Relaxed structures from a DFT study of an adlayer of atomic I on Al-terminated θ-CuAl2(001)

They can include metastable forms and reference structures, such as a clean host or a free molecule. Learned potentials proposed many of the starting structures, and made any amorphous part.

A slab (Al64Cu24I), relaxed in rev-vdW-DF2 with the first 48 atoms held:
89
Lattice="12.0884 0 0 0 12.0884 0 0 0 22.5" pbc="T T F"
Al 3.979 0.957 6
Al 10.023 0.957 6
Al 0.957 2.065 6
Al 7.001 2.065 6
Al 5.088 3.979 6
Al 11.132 3.979 6
Al 2.065 5.088 6
Al 8.11 5.088 6
Al 3.979 7.001 6
Al 10.023 7.001 6
Al 0.957 8.11 6
Al 7.001 8.11 6
Al 5.088 10.023 6
Al 11.132 10.023 6
Al 2.065 11.132 6
Al 8.11 11.132 6
Cu 0 0 7.218
Cu 6.044 0 7.218
Cu 3.022 3.022 7.218
Cu 9.066 3.022 7.218
Cu 0 6.044 7.218
Cu 6.044 6.044 7.218
Cu 3.022 9.066 7.218
Cu 9.066 9.066 7.218
Al 2.065 0.957 8.435
Al 8.11 0.957 8.435
Al 5.088 2.065 8.435
Al 11.132 2.065 8.435
Al 0.957 3.979 8.435
Al 7.001 3.979 8.435
Al 3.979 5.088 8.435
Al 10.023 5.088 8.435
Al 2.065 7.001 8.435
Al 8.11 7.001 8.435
Al 5.088 8.11 8.435
Al 11.132 8.11 8.435
Al 0.957 10.023 8.435
Al 7.001 10.023 8.435
Al 3.979 11.132 8.435
Al 10.023 11.132 8.435
Cu 0 0 9.653
Cu 6.044 0 9.653
Cu 3.022 3.022 9.653
Cu 9.066 3.022 9.653
Cu 0 6.044 9.653
Cu 6.044 6.044 9.653
Cu 3.022 9.066 9.653
Cu 9.066 9.066 9.653
Al 0.913 2.109 10.735
Al 5.131 9.979 10.735
Al 10.011 0.942 10.818
Al 6.999 2.084 10.817
Al 5.106 3.977 10.817
Al 11.127 3.984 10.826
Al 2.08 5.1 10.818
Al 8.122 5.1 10.811
Al 3.964 6.989 10.818
Al 10.011 6.989 10.812
Al 0.938 8.112 10.817
Al 7.006 8.104 10.826
Al 11.134 10.004 10.817
Al 8.122 11.146 10.818
Al 3.963 0.941 10.873
Al 2.081 11.148 10.873
Cu 6.05 0.025 12.122
Cu 3.047 3.027 12.122
Cu 9.081 3.022 12.125
Cu 0 6.029 12.125
Cu 6.044 6.059 12.125
Cu 2.997 9.061 12.122
Cu 9.052 9.066 12.125
Cu 12.083 12.063 12.123
Al 8.149 0.936 13.111
Al 1.948 1.074 13.067
Al 11.17 2.082 13.095
Al 5.187 2.165 13.084
Al 0.941 3.942 13.096
Al 7.029 4.006 13.131
Al 3.958 5.127 13.111
Al 9.992 5.118 13.108
Al 2.086 6.961 13.11
Al 8.14 6.97 13.108
Al 5.104 8.148 13.096
Al 11.103 8.081 13.132
Al 0.857 9.923 13.084
Al 6.964 10.007 13.096
Al 4.096 11.015 13.066
Al 9.983 11.153 13.11
I 3.023 0.001 15.41

A slab (Al64Cu24I), relaxed in rev-vdW-DF2 with the first 48 atoms held:
89
Lattice="12.0884 0 0 0 12.0884 0 0 0 22.5" pbc="T T F"
Al 3.979 0.957 6
Al 10.023 0.957 6
Al 0.957 2.065 6
Al 7.001 2.065 6
Al 5.088 3.979 6
Al 11.132 3.979 6
Al 2.065 5.088 6
Al 8.11 5.088 6
Al 3.979 7.001 6
Al 10.023 7.001 6
Al 0.957 8.11 6
Al 7.001 8.11 6
Al 5.088 10.023 6
Al 11.132 10.023 6
Al 2.065 11.132 6
Al 8.11 11.132 6
Cu 0 0 7.218
Cu 6.044 0 7.218
Cu 3.022 3.022 7.218
Cu 9.066 3.022 7.218
Cu 0 6.044 7.218
Cu 6.044 6.044 7.218
Cu 3.022 9.066 7.218
Cu 9.066 9.066 7.218
Al 2.065 0.957 8.435
Al 8.11 0.957 8.435
Al 5.088 2.065 8.435
Al 11.132 2.065 8.435
Al 0.957 3.979 8.435
Al 7.001 3.979 8.435
Al 3.979 5.088 8.435
Al 10.023 5.088 8.435
Al 2.065 7.001 8.435
Al 8.11 7.001 8.435
Al 5.088 8.11 8.435
Al 11.132 8.11 8.435
Al 0.957 10.023 8.435
Al 7.001 10.023 8.435
Al 3.979 11.132 8.435
Al 10.023 11.132 8.435
Cu 0 0 9.653
Cu 6.044 0 9.653
Cu 3.022 3.022 9.653
Cu 9.066 3.022 9.653
Cu 0 6.044 9.653
Cu 6.044 6.044 9.653
Cu 3.022 9.066 9.653
Cu 9.066 9.066 9.653
Al 3.954 0.932 10.788
Al 10.023 0.94 10.813
Al 0.946 2.076 10.808
Al 6.988 2.072 10.82
Al 5.095 3.966 10.82
Al 11.139 3.97 10.812
Al 2.071 5.113 10.815
Al 8.124 5.101 10.815
Al 3.962 7.001 10.813
Al 10.024 7.001 10.837
Al 0.949 8.135 10.792
Al 6.992 8.117 10.812
Al 5.098 10.012 10.808
Al 11.157 10.015 10.792
Al 8.135 11.137 10.815
Al 2.054 11.121 10.878
Cu 3.015 3.047 12.121
Cu 9.061 3.013 12.127
Cu 6.035 6.039 12.127
Cu 12.081 6.06 12.128
Cu 3.008 9.097 12.133
Cu 9.083 9.059 12.128
Cu 0.031 12.074 12.133
Cu 6.069 12.081 12.12
Al 11.285 8.263 13.032
Al 8.187 0.886 13.083
Al 2.121 0.957 13.098
Al 5.075 2.053 13.112
Al 11.157 2.075 13.104
Al 6.937 3.915 13.084
Al 0.905 3.951 13.09
Al 9.986 5.111 13.101
Al 3.908 5.165 13.083
Al 2.055 7.037 13.125
Al 8.134 6.964 13.101
Al 5.098 8.135 13.104
Al 6.974 9.972 13.09
Al 10.059 11.122 13.126
Al 3.979 11.187 13.098
Al 1.061 10.128 13.423
I 1.511 10.575 15.965

A slab (Al64Cu24I2), relaxed in rev-vdW-DF2 with the first 48 atoms held:
90
Lattice="12.0884 0 0 0 12.0884 0 0 0 22.5" pbc="T T F"
Al 3.979 0.957 6
Al 10.023 0.957 6
Al 0.957 2.065 6
Al 7.001 2.065 6
Al 5.088 3.979 6
Al 11.132 3.979 6
Al 2.065 5.088 6
Al 8.11 5.088 6
Al 3.979 7.001 6
Al 10.023 7.001 6
Al 0.957 8.11 6
Al 7.001 8.11 6
Al 5.088 10.023 6
Al 11.132 10.023 6
Al 2.065 11.132 6
Al 8.11 11.132 6
Cu 0 0 7.218
Cu 6.044 0 7.218
Cu 3.022 3.022 7.218
Cu 9.066 3.022 7.218
Cu 0 6.044 7.218
Cu 6.044 6.044 7.218
Cu 3.022 9.066 7.218
Cu 9.066 9.066 7.218
Al 2.065 0.957 8.435
Al 8.11 0.957 8.435
Al 5.088 2.065 8.435
Al 11.132 2.065 8.435
Al 0.957 3.979 8.435
Al 7.001 3.979 8.435
Al 3.979 5.088 8.435
Al 10.023 5.088 8.435
Al 2.065 7.001 8.435
Al 8.11 7.001 8.435
Al 5.088 8.11 8.435
Al 11.132 8.11 8.435
Al 0.957 10.023 8.435
Al 7.001 10.023 8.435
Al 3.979 11.132 8.435
Al 10.023 11.132 8.435
Cu 0 0 9.653
Cu 6.044 0 9.653
Cu 3.022 3.022 9.653
Cu 9.066 3.022 9.653
Cu 0 6.044 9.653
Cu 6.044 6.044 9.653
Cu 3.022 9.066 9.653
Cu 9.066 9.066 9.653
Al 3.938 0.912 10.738
Al 8.144 5.129 10.714
Al 10.023 0.943 10.815
Al 0.943 2.083 10.819
Al 11.134 3.973 10.835
Al 2.067 5.104 10.812
Al 3.963 7.003 10.815
Al 10.009 7.006 10.804
Al 0.929 8.12 10.809
Al 5.116 9.999 10.792
Al 11.131 10.008 10.812
Al 2.06 11.124 10.831
Al 8.126 11.134 10.809
Al 6.991 2.104 10.876
Al 5.116 3.98 10.883
Al 7.008 8.099 10.883
Cu 6.076 0.021 12.113
Cu 3.026 3.044 12.124
Cu 9.075 3.015 12.125
Cu 12.061 6.042 12.126
Cu 6.03 6.083 12.14
Cu 9.034 9.033 12.134
Cu 2.998 9.08 12.119
Cu 0.016 12.084 12.13
Al 5.013 1.994 13.047
Al 9.893 5.225 13.028
Al 2.142 0.907 13.079
Al 8.225 0.867 13.077
Al 11.18 2.089 13.111
Al 0.924 3.957 13.113
Al 3.887 5.19 13.086
Al 2.031 7.018 13.121
Al 11.104 8.109 13.131
Al 5.081 8.191 13.107
Al 0.881 9.959 13.09
Al 6.96 10.022 13.117
Al 4.011 11.132 13.111
Al 10.045 11.087 13.134
Al 7.241 4.249 13.159
Al 8 7.1 13.427
I 6.069 3.081 15.376
I 7.658 7.583 15.977

A slab (Al64Cu24I2), relaxed in rev-vdW-DF2 with the first 48 atoms held:
90
Lattice="12.0884 0 0 0 12.0884 0 0 0 22.5" pbc="T T F"
Al 3.979 0.957 6
Al 10.023 0.957 6
Al 0.957 2.065 6
Al 7.001 2.065 6
Al 5.088 3.979 6
Al 11.132 3.979 6
Al 2.065 5.088 6
Al 8.11 5.088 6
Al 3.979 7.001 6
Al 10.023 7.001 6
Al 0.957 8.11 6
Al 7.001 8.11 6
Al 5.088 10.023 6
Al 11.132 10.023 6
Al 2.065 11.132 6
Al 8.11 11.132 6
Cu 0 0 7.218
Cu 6.044 0 7.218
Cu 3.022 3.022 7.218
Cu 9.066 3.022 7.218
Cu 0 6.044 7.218
Cu 6.044 6.044 7.218
Cu 3.022 9.066 7.218
Cu 9.066 9.066 7.218
Al 2.065 0.957 8.435
Al 8.11 0.957 8.435
Al 5.088 2.065 8.435
Al 11.132 2.065 8.435
Al 0.957 3.979 8.435
Al 7.001 3.979 8.435
Al 3.979 5.088 8.435
Al 10.023 5.088 8.435
Al 2.065 7.001 8.435
Al 8.11 7.001 8.435
Al 5.088 8.11 8.435
Al 11.132 8.11 8.435
Al 0.957 10.023 8.435
Al 7.001 10.023 8.435
Al 3.979 11.132 8.435
Al 10.023 11.132 8.435
Cu 0 0 9.653
Cu 6.044 0 9.653
Cu 3.022 3.022 9.653
Cu 9.066 3.022 9.653
Cu 0 6.044 9.653
Cu 6.044 6.044 9.653
Cu 3.022 9.066 9.653
Cu 9.066 9.066 9.653
Al 0.907 2.116 10.729
Al 5.139 9.971 10.707
Al 10.015 0.945 10.815
Al 7.005 2.095 10.816
Al 5.11 3.985 10.815
Al 11.113 3.998 10.849
Al 2.077 5.096 10.815
Al 8.119 5.112 10.79
Al 3.962 6.989 10.808
Al 9.999 6.991 10.79
Al 0.927 8.106 10.816
Al 11.126 10.001 10.815
Al 8.123 11.149 10.808
Al 3.969 0.933 10.887
Al 7.026 8.084 10.89
Al 2.09 11.142 10.887
Cu 6.056 0.045 12.121
Cu 3.058 3.024 12.124
Cu 9.088 3.038 12.131
Cu 12.072 6.022 12.13
Cu 6.06 6.083 12.131
Cu 2.977 9.055 12.122
Cu 9.028 9.051 12.131
Cu -0.001 12.053 12.124
Al 1.978 1.045 13.046
Al 9.869 5.242 13.047
Al 8.172 0.939 13.103
Al 11.18 2.074 13.097
Al 5.223 2.202 13.076
Al 0.949 3.931 13.098
Al 3.977 5.126 13.115
Al 2.083 6.94 13.103
Al 5.079 8.148 13.097
Al 0.819 9.887 13.075
Al 6.962 10.03 13.097
Al 4.231 10.88 13.148
Al 9.985 11.134 13.115
Al 7.064 4.065 13.158
Al 11.044 8.046 13.158
Al 8.01 7.101 13.423
I 3.061 12.048 15.37
I 7.426 7.675 15.924

A slab (Al64Cu24I2), relaxed in rev-vdW-DF2 with the first 48 atoms held:
90
Lattice="12.0884 0 0 0 12.0884 0 0 0 22.5" pbc="T T F"
Al 3.979 0.957 6
Al 10.023 0.957 6
Al 0.957 2.065 6
Al 7.001 2.065 6
Al 5.088 3.979 6
Al 11.132 3.979 6
Al 2.065 5.088 6
Al 8.11 5.088 6
Al 3.979 7.001 6
Al 10.023 7.001 6
Al 0.957 8.11 6
Al 7.001 8.11 6
Al 5.088 10.023 6
Al 11.132 10.023 6
Al 2.065 11.132 6
Al 8.11 11.132 6
Cu 0 0 7.218
Cu 6.044 0 7.218
Cu 3.022 3.022 7.218
Cu 9.066 3.022 7.218
Cu 0 6.044 7.218
Cu 6.044 6.044 7.218
Cu 3.022 9.066 7.218
Cu 9.066 9.066 7.218
Al 2.065 0.957 8.435
Al 8.11 0.957 8.435
Al 5.088 2.065 8.435
Al 11.132 2.065 8.435
Al 0.957 3.979 8.435
Al 7.001 3.979 8.435
Al 3.979 5.088 8.435
Al 10.023 5.088 8.435
Al 2.065 7.001 8.435
Al 8.11 7.001 8.435
Al 5.088 8.11 8.435
Al 11.132 8.11 8.435
Al 0.957 10.023 8.435
Al 7.001 10.023 8.435
Al 3.979 11.132 8.435
Al 10.023 11.132 8.435
Cu 0 0 9.653
Cu 6.044 0 9.653
Cu 3.022 3.022 9.653
Cu 9.066 3.022 9.653
Cu 0 6.044 9.653
Cu 6.044 6.044 9.653
Cu 3.022 9.066 9.653
Cu 9.066 9.066 9.653
Al 0.916 2.118 10.729
Al 6.961 2.117 10.73
Al 5.128 9.97 10.729
Al 11.172 9.97 10.73
Al 5.09 3.996 10.825
Al 11.134 3.997 10.825
Al 2.082 5.102 10.812
Al 8.126 5.102 10.812
Al 3.963 6.987 10.812
Al 10.008 6.987 10.812
Al 0.954 8.092 10.825
Al 6.999 8.091 10.826
Al 3.961 0.936 10.873
Al 10.005 0.936 10.872
Al 2.084 11.152 10.873
Al 8.128 11.152 10.872
Cu -0.001 -0.001 12.12
Cu 6.045 -0.001 12.12
Cu 3.062 3.029 12.121
Cu 9.107 3.029 12.121
Cu 0 6.044 12.125
Cu 6.045 6.044 12.125
Cu 2.982 9.059 12.122
Cu 9.026 9.059 12.122
Al 1.938 1.106 13.073
Al 7.983 1.106 13.076
Al 5.193 2.157 13.068
Al 11.237 2.156 13.069
Al 1 4 13.125
Al 7.046 4.001 13.125
Al 3.958 5.128 13.117
Al 10.002 5.128 13.118
Al 2.087 6.96 13.117
Al 8.132 6.96 13.118
Al 5.042 8.086 13.126
Al 11.085 8.085 13.127
Al 0.848 9.929 13.068
Al 6.894 9.93 13.068
Al 4.101 10.986 13.071
Al 10.143 10.988 13.073
I 3.026 0.006 15.387
I 9.068 0.008 15.391

A slab (Al64Cu24I4), relaxed in rev-vdW-DF2 with the first 48 atoms held:
92
Lattice="12.0884 0 0 0 12.0884 0 0 0 22.5" pbc="T T F"
Al 3.979 0.957 6
Al 10.023 0.957 6
Al 0.957 2.065 6
Al 7.001 2.065 6
Al 5.088 3.979 6
Al 11.132 3.979 6
Al 2.065 5.088 6
Al 8.11 5.088 6
Al 3.979 7.001 6
Al 10.023 7.001 6
Al 0.957 8.11 6
Al 7.001 8.11 6
Al 5.088 10.023 6
Al 11.132 10.023 6
Al 2.065 11.132 6
Al 8.11 11.132 6
Cu 0 0 7.218
Cu 6.044 0 7.218
Cu 3.022 3.022 7.218
Cu 9.066 3.022 7.218
Cu 0 6.044 7.218
Cu 6.044 6.044 7.218
Cu 3.022 9.066 7.218
Cu 9.066 9.066 7.218
Al 2.065 0.957 8.435
Al 8.11 0.957 8.435
Al 5.088 2.065 8.435
Al 11.132 2.065 8.435
Al 0.957 3.979 8.435
Al 7.001 3.979 8.435
Al 3.979 5.088 8.435
Al 10.023 5.088 8.435
Al 2.065 7.001 8.435
Al 8.11 7.001 8.435
Al 5.088 8.11 8.435
Al 11.132 8.11 8.435
Al 0.957 10.023 8.435
Al 7.001 10.023 8.435
Al 3.979 11.132 8.435
Al 10.023 11.132 8.435
Cu 0 0 9.653
Cu 6.044 0 9.653
Cu 3.022 3.022 9.653
Cu 9.066 3.022 9.653
Cu 0 6.044 9.653
Cu 6.044 6.044 9.653
Cu 3.022 9.066 9.653
Cu 9.066 9.066 9.653
Al 6.948 2.107 10.727
Al 11.185 3.937 10.727
Al 6.954 8.147 10.707
Al 11.179 9.985 10.706
Al 3.95 0.91 10.781
Al 0.981 2.061 10.826
Al 5.064 3.983 10.826
Al 2.095 5.134 10.781
Al 0.975 8.117 10.796
Al 5.07 10.015 10.796
Al 10.021 0.932 10.893
Al 8.113 5.112 10.893
Al 3.99 7.029 10.906
Al 9.987 6.993 10.889
Al 2.055 11.103 10.907
Al 8.146 11.14 10.889
Cu 0.044 0.028 12.143
Cu 3.022 3.022 12.114
Cu 9.066 3.022 12.124
Cu 6.001 6.016 12.143
Cu 12.069 6.093 12.102
Cu 9.067 9.066 12.114
Cu 6.064 12.04 12.102
Cu 3.022 9.066 12.176
Al 11.303 8.28 13.017
Al 6.831 9.852 13.017
Al 2.172 0.926 13.112
Al 7.996 1.054 13.059
Al 5.031 1.961 13.137
Al 11.263 2.2 13.068
Al 6.87 3.844 13.068
Al 1.015 4.083 13.138
Al 10.14 4.987 13.06
Al 3.873 5.118 13.112
Al 2.031 7 13.142
Al 7.856 7.21 13.136
Al 10.28 10.919 13.137
Al 4.014 11.131 13.143
Al 4.973 7.978 13.451
Al 1.073 10.154 13.452
I 9.048 6.065 15.342
I 9.089 12.064 15.342
I 4.614 7.389 15.97
I 1.436 10.739 15.971

A slab (Al64Cu24I4), relaxed in rev-vdW-DF2 with the first 48 atoms held:
92
Lattice="12.0884 0 0 0 12.0884 0 0 0 22.5" pbc="T T F"
Al 3.979 0.957 6
Al 10.023 0.957 6
Al 0.957 2.065 6
Al 7.001 2.065 6
Al 5.088 3.979 6
Al 11.132 3.979 6
Al 2.065 5.088 6
Al 8.11 5.088 6
Al 3.979 7.001 6
Al 10.023 7.001 6
Al 0.957 8.11 6
Al 7.001 8.11 6
Al 5.088 10.023 6
Al 11.132 10.023 6
Al 2.065 11.132 6
Al 8.11 11.132 6
Cu 0 0 7.218
Cu 6.044 0 7.218
Cu 3.022 3.022 7.218
Cu 9.066 3.022 7.218
Cu 0 6.044 7.218
Cu 6.044 6.044 7.218
Cu 3.022 9.066 7.218
Cu 9.066 9.066 7.218
Al 2.065 0.957 8.435
Al 8.11 0.957 8.435
Al 5.088 2.065 8.435
Al 11.132 2.065 8.435
Al 0.957 3.979 8.435
Al 7.001 3.979 8.435
Al 3.979 5.088 8.435
Al 10.023 5.088 8.435
Al 2.065 7.001 8.435
Al 8.11 7.001 8.435
Al 5.088 8.11 8.435
Al 11.132 8.11 8.435
Al 0.957 10.023 8.435
Al 7.001 10.023 8.435
Al 3.979 11.132 8.435
Al 10.023 11.132 8.435
Cu 0 0 9.653
Cu 6.044 0 9.653
Cu 3.022 3.022 9.653
Cu 9.066 3.022 9.653
Cu 0 6.044 9.653
Cu 6.044 6.044 9.653
Cu 3.022 9.066 9.653
Cu 9.066 9.066 9.653
Al 3.939 0.905 10.729
Al 9.983 0.905 10.73
Al 2.103 5.133 10.708
Al 8.147 5.134 10.708
Al 3.967 7.02 10.801
Al 10.013 7.02 10.799
Al 5.103 9.996 10.788
Al 11.146 9.996 10.79
Al 2.062 11.109 10.823
Al 8.106 11.11 10.823
Al 0.944 2.108 10.88
Al 6.987 2.109 10.88
Al 5.108 3.987 10.901
Al 11.153 3.986 10.901
Al 0.947 8.1 10.882
Al 6.991 8.1 10.885
Cu 0.043 0.017 12.118
Cu 6.087 0.018 12.117
Cu 3.025 3.033 12.12
Cu 9.069 3.035 12.121
Cu 6.015 6.09 12.14
Cu 12.06 6.089 12.138
Cu 2.96 9.042 12.132
Cu 9.004 9.042 12.133
Al 5.011 1.98 13.046
Al 11.058 1.983 13.045
Al 3.826 5.276 13.03
Al 9.87 5.279 13.029
Al 2.221 0.838 13.055
Al 8.264 0.841 13.056
Al 5.024 8.16 13.145
Al 11.067 8.157 13.144
Al 0.866 9.993 13.112
Al 6.909 9.993 13.11
Al 1.209 4.283 13.166
Al 7.247 4.278 13.162
Al 4.067 11.047 13.155
Al 10.107 11.051 13.153
Al 1.921 7.125 13.442
Al 7.965 7.125 13.446
I 0.016 3.103 15.344
I 6.052 3.106 15.341
I 1.573 7.636 15.977
I 7.59 7.619 15.983

A slab (Al64Cu24I4), relaxed in rev-vdW-DF2 with the first 48 atoms held:
92
Lattice="12.0884 0 0 0 12.0884 0 0 0 22.5" pbc="T T F"
Al 3.979 0.957 6
Al 10.023 0.957 6
Al 0.957 2.065 6
Al 7.001 2.065 6
Al 5.088 3.979 6
Al 11.132 3.979 6
Al 2.065 5.088 6
Al 8.11 5.088 6
Al 3.979 7.001 6
Al 10.023 7.001 6
Al 0.957 8.11 6
Al 7.001 8.11 6
Al 5.088 10.023 6
Al 11.132 10.023 6
Al 2.065 11.132 6
Al 8.11 11.132 6
Cu 0 0 7.218
Cu 6.044 0 7.218
Cu 3.022 3.022 7.218
Cu 9.066 3.022 7.218
Cu 0 6.044 7.218
Cu 6.044 6.044 7.218
Cu 3.022 9.066 7.218
Cu 9.066 9.066 7.218
Al 2.065 0.957 8.435
Al 8.11 0.957 8.435
Al 5.088 2.065 8.435
Al 11.132 2.065 8.435
Al 0.957 3.979 8.435
Al 7.001 3.979 8.435
Al 3.979 5.088 8.435
Al 10.023 5.088 8.435
Al 2.065 7.001 8.435
Al 8.11 7.001 8.435
Al 5.088 8.11 8.435
Al 11.132 8.11 8.435
Al 0.957 10.023 8.435
Al 7.001 10.023 8.435
Al 3.979 11.132 8.435
Al 10.023 11.132 8.435
Cu 0 0 9.653
Cu 6.044 0 9.653
Cu 3.022 3.022 9.653
Cu 9.066 3.022 9.653
Cu 0 6.044 9.653
Cu 6.044 6.044 9.653
Cu 3.022 9.066 9.653
Cu 9.066 9.066 9.653
Al 0.916 2.126 10.724
Al 6.96 2.126 10.727
Al 5.141 9.961 10.707
Al 11.164 9.982 10.706
Al 5.082 4.012 10.849
Al 11.12 4.004 10.832
Al 2.073 5.107 10.795
Al 8.121 5.111 10.795
Al 3.95 6.986 10.789
Al 10.002 6.991 10.804
Al 3.968 0.93 10.881
Al 10.005 0.924 10.872
Al 0.937 8.07 10.88
Al 7.02 8.055 10.904
Al 2.092 11.143 10.871
Al 8.14 11.131 10.884
Cu 12.079 0.007 12.112
Cu 3.077 3.033 12.129
Cu 9.114 3.024 12.119
Cu 6.028 6.049 12.145
Cu 12.059 6.04 12.1
Cu 2.942 9.015 12.143
Cu 6.048 12.085 12.12
Cu 9.02 9.002 12.158
Al 8.044 1.049 13.038
Al 1.987 1.06 13.039
Al 0.824 9.926 13.011
Al 5.243 2.179 13.064
Al 11.269 2.173 13.06
Al 1.024 4.031 13.139
Al 3.83 5.245 13.073
Al 9.885 5.219 13.053
Al 6.895 9.924 13.07
Al 7.092 4.041 13.162
Al 4.999 8.06 13.153
Al 4.238 10.807 13.17
Al 10.327 10.755 13.21
Al 11.046 7.981 13.29
Al 1.896 7.023 13.383
Al 7.986 7.036 13.442
I 3.035 12.002 15.343
I 9.105 12 15.339
I 0.497 7.416 15.752
I 7.38 7.599 15.938

A slab (Al64Cu24I6), relaxed in rev-vdW-DF2 with the first 48 atoms held:
94
Lattice="12.0884 0 0 0 12.0884 0 0 0 22.5" pbc="T T F"
Al 3.979 0.957 6
Al 10.023 0.957 6
Al 0.957 2.065 6
Al 7.001 2.065 6
Al 5.088 3.979 6
Al 11.132 3.979 6
Al 2.065 5.088 6
Al 8.11 5.088 6
Al 3.979 7.001 6
Al 10.023 7.001 6
Al 0.957 8.11 6
Al 7.001 8.11 6
Al 5.088 10.023 6
Al 11.132 10.023 6
Al 2.065 11.132 6
Al 8.11 11.132 6
Cu 0 0 7.218
Cu 6.044 0 7.218
Cu 3.022 3.022 7.218
Cu 9.066 3.022 7.218
Cu 0 6.044 7.218
Cu 6.044 6.044 7.218
Cu 3.022 9.066 7.218
Cu 9.066 9.066 7.218
Al 2.065 0.957 8.435
Al 8.11 0.957 8.435
Al 5.088 2.065 8.435
Al 11.132 2.065 8.435
Al 0.957 3.979 8.435
Al 7.001 3.979 8.435
Al 3.979 5.088 8.435
Al 10.023 5.088 8.435
Al 2.065 7.001 8.435
Al 8.11 7.001 8.435
Al 5.088 8.11 8.435
Al 11.132 8.11 8.435
Al 0.957 10.023 8.435
Al 7.001 10.023 8.435
Al 3.979 11.132 8.435
Al 10.023 11.132 8.435
Cu 0 0 9.653
Cu 6.044 0 9.653
Cu 3.022 3.022 9.653
Cu 9.066 3.022 9.653
Cu 0 6.044 9.653
Cu 6.044 6.044 9.653
Cu 3.022 9.066 9.653
Cu 9.066 9.066 9.653
Al 6.96 2.101 10.718
Al 2.117 5.122 10.722
Al 6.96 8.146 10.718
Al 2.117 11.166 10.722
Al 9.945 0.91 10.767
Al 11.198 3.934 10.773
Al 5.082 3.961 10.789
Al 9.945 6.955 10.767
Al 5.082 10.005 10.789
Al 11.198 9.978 10.773
Al 4.009 0.952 10.885
Al 0.981 2.068 10.865
Al 8.07 5.09 10.884
Al 4.009 6.996 10.885
Al 0.981 8.112 10.864
Al 8.07 11.134 10.885
Cu 12.087 0.003 12.124
Cu 3.066 2.951 12.131
Cu 9.05 3.041 12.123
Cu 6.013 6.033 12.131
Cu 12.086 6.047 12.124
Cu 3.065 8.995 12.131
Cu 9.05 9.086 12.123
Cu 6.013 12.077 12.132
Al 11.149 2.118 12.945
Al 9.986 5.147 12.95
Al 11.149 8.161 12.946
Al 9.986 11.191 12.95
Al 6.804 3.857 13.046
Al 6.804 9.901 13.047
Al 2.166 0.85 13.075
Al 2.164 6.895 13.074
Al 7.771 1.269 13.199
Al 1.323 4.281 13.211
Al 4.034 4.984 13.178
Al 7.77 7.313 13.199
Al 1.323 10.325 13.211
Al 4.034 11.028 13.178
Al 4.979 1.93 13.445
Al 4.979 7.974 13.445
I 8.895 0.003 15.348
I 0.156 3.024 15.346
I 8.894 6.046 15.347
I 0.156 9.068 15.346
I 4.452 1.389 15.956
I 4.449 7.419 15.953

A slab (Al64Cu24I6), relaxed in rev-vdW-DF2 with the first 48 atoms held:
94
Lattice="12.0884 0 0 0 12.0884 0 0 0 22.5" pbc="T T F"
Al 3.979 0.957 6
Al 10.023 0.957 6
Al 0.957 2.065 6
Al 7.001 2.065 6
Al 5.088 3.979 6
Al 11.132 3.979 6
Al 2.065 5.088 6
Al 8.11 5.088 6
Al 3.979 7.001 6
Al 10.023 7.001 6
Al 0.957 8.11 6
Al 7.001 8.11 6
Al 5.088 10.023 6
Al 11.132 10.023 6
Al 2.065 11.132 6
Al 8.11 11.132 6
Cu 0 0 7.218
Cu 6.044 0 7.218
Cu 3.022 3.022 7.218
Cu 9.066 3.022 7.218
Cu 0 6.044 7.218
Cu 6.044 6.044 7.218
Cu 3.022 9.066 7.218
Cu 9.066 9.066 7.218
Al 2.065 0.957 8.435
Al 8.11 0.957 8.435
Al 5.088 2.065 8.435
Al 11.132 2.065 8.435
Al 0.957 3.979 8.435
Al 7.001 3.979 8.435
Al 3.979 5.088 8.435
Al 10.023 5.088 8.435
Al 2.065 7.001 8.435
Al 8.11 7.001 8.435
Al 5.088 8.11 8.435
Al 11.132 8.11 8.435
Al 0.957 10.023 8.435
Al 7.001 10.023 8.435
Al 3.979 11.132 8.435
Al 10.023 11.132 8.435
Cu 0 0 9.653
Cu 6.044 0 9.653
Cu 3.022 3.022 9.653
Cu 9.066 3.022 9.653
Cu 0 6.044 9.653
Cu 6.044 6.044 9.653
Cu 3.022 9.066 9.653
Cu 9.066 9.066 9.653
Al 9.98 0.91 10.707
Al 2.106 5.135 10.711
Al 8.158 5.142 10.71
Al 5.122 9.988 10.729
Al 3.928 0.883 10.752
Al 0.897 2.116 10.822
Al 3.978 7.013 10.807
Al 10.027 7.027 10.804
Al 8.112 11.122 10.795
Al 7.005 2.096 10.868
Al 5.102 3.985 10.87
Al 11.143 3.977 10.91
Al 0.942 8.1 10.86
Al 6.996 8.103 10.907
Al 11.12 10.009 10.875
Al 2.067 11.081 10.87
Cu 6.049 0.021 12.111
Cu 3.016 3.013 12.12
Cu 9.083 3.034 12.114
Cu 6.023 6.072 12.104
Cu 12.063 6.057 12.134
Cu 0.015 12.046 12.138
Cu 3.005 8.994 12.153
Cu 9.043 9.07 12.165
Al 8.278 0.791 13.008
Al 2.141 0.884 12.961
Al 5.098 2.077 12.966
Al 3.823 5.27 13.018
Al 9.877 5.265 13.049
Al 10.922 1.809 13.148
Al 7.232 4.244 13.133
Al 0.873 9.894 13.097
Al 6.978 10.02 13.077
Al 1.192 4.241 13.163
Al 11.066 8.081 13.188
Al 5.078 8.039 13.28
Al 4.359 10.717 13.258
Al 7.975 7.093 13.396
Al 1.893 7.106 13.467
Al 10.145 11.001 13.45
I 6.079 3.094 15.333
I 12.047 3.072 15.324
I 3.024 11.85 15.363
I 6.627 7.491 15.756
I 1.632 7.447 16.031
I 10.46 10.584 15.998
